Relaxed structures from a DFT study of rutile TiO2 with 1 Al for Ti and 1 interstitial H in 8 formula units; lowest arrangement found, (110) film at -2% biaxial strain

They can include metastable forms, forms that only their symmetry keeps from distorting, and reference structures, such as a clean host or a free molecule. Many lattices were held, and may come from another functional. Learned potentials proposed many of the starting structures, and made any amorphous part.

A crystal, started in the rutile structure (1 Al, 1 H, 16 O and 7 Ti atoms), relaxed in r2SCAN+rVV10 while clamped as a (110) film:
25
Lattice="4.7634 4.5682 0.009 4.5137 -4.3994 -0.0043 -4.6399 -0.0914 -5.7696" pbc="T T T"
O -1.527 -1.322 -5.755
Ti -4.394 0.042 -5.753
O 1.565 1.239 -5.757
O 3.068 -1.127 -5.696
H 2.504 -0.323 -5.704
Ti -0.132 -0.074 -5.716
O -3.041 1.269 -5.71
Ti 2.379 2.234 -4.385
Al 2.269 -2.191 -4.3
O 0.84 -0.948 -4.308
O -0.824 0.975 -4.307
O 3.863 1.027 -4.318
O 0.949 3.521 -4.302
O 1.409 -3.171 -2.923
O 3.127 -1.25 -2.893
Ti -0.058 -0.06 -2.888
Ti 4.534 -0.023 -2.866
O 1.53 1.312 -2.865
O 3.259 3.246 -2.865
Ti 2.182 -2.325 -1.542
Ti 2.357 2.251 -1.522
O 3.741 -3.459 -1.404
O 0.834 -0.944 -1.419
O 5.461 -0.851 -1.41
O 3.849 1.054 -1.412

A crystal, started in the rutile structure (1 Al, 1 H, 16 O and 7 Ti atoms), relaxed in LDA while clamped as a (110) film:
25
Lattice="4.7281 4.4977 0.0113 4.4962 -4.3484 -0.0044 -4.6131 -0.0811 -5.7138" pbc="T T T"
O -1.537 -1.29 -5.707
H 2.455 -0.249 -5.659
Ti -0.126 -0.07 -5.661
Ti -4.381 0.024 -5.699
O -3.013 1.232 -5.656
O 1.583 1.169 -5.699
O 3.033 -1.081 -5.648
Al 2.265 -2.158 -4.262
O 0.82 -0.957 -4.265
O -0.805 0.979 -4.263
O 3.857 1.023 -4.276
Ti 2.364 2.196 -4.333
O 0.914 3.437 -4.256
O 1.412 -3.162 -2.893
O 3.105 -1.22 -2.853
Ti -0.051 -0.052 -2.859
Ti 4.539 0.002 -2.834
O 1.528 1.263 -2.834
O 3.218 3.205 -2.841
Ti 2.197 -2.283 -1.53
Ti 2.339 2.216 -1.496
O 3.741 -3.406 -1.388
O 0.807 -0.97 -1.407
O 5.416 -0.872 -1.392
O 3.847 1.056 -1.393

A crystal, started in the rutile structure (1 Al, 1 H, 16 O and 7 Ti atoms), loosely relaxed in PBEsol while clamped as a (110) film:
25
Lattice="4.7831 4.5809 0.0129 4.5224 -4.4029 -0.0048 -4.6553 -0.0978 -5.7563" pbc="T T T"
O -1.533 -1.328 -5.753
O 3.071 -1.112 -5.704
H 2.497 -0.293 -5.713
Ti -0.143 -0.091 -5.72
O -3.047 1.269 -5.716
Ti 2.381 2.23 -4.387
Al 2.28 -2.184 -4.31
O 0.84 -0.944 -4.309
O -0.819 0.975 -4.312
O 3.88 1.035 -4.32
O 0.957 3.528 -4.304
O 1.413 -3.175 -2.93
O 3.14 -1.247 -2.893
Ti -0.07 -0.063 -2.895
Ti 4.544 -0.019 -2.874
O 1.541 1.321 -2.871
O 3.276 3.255 -2.872
Ti 2.185 -2.327 -1.555
Ti 2.373 2.262 -1.535
O 3.754 -3.456 -1.416
O 0.84 -0.943 -1.432
O 5.479 -0.845 -1.42
O 3.866 1.061 -1.421
Ti 0.253 0.14 -0.001
O 6.24 1.329 0
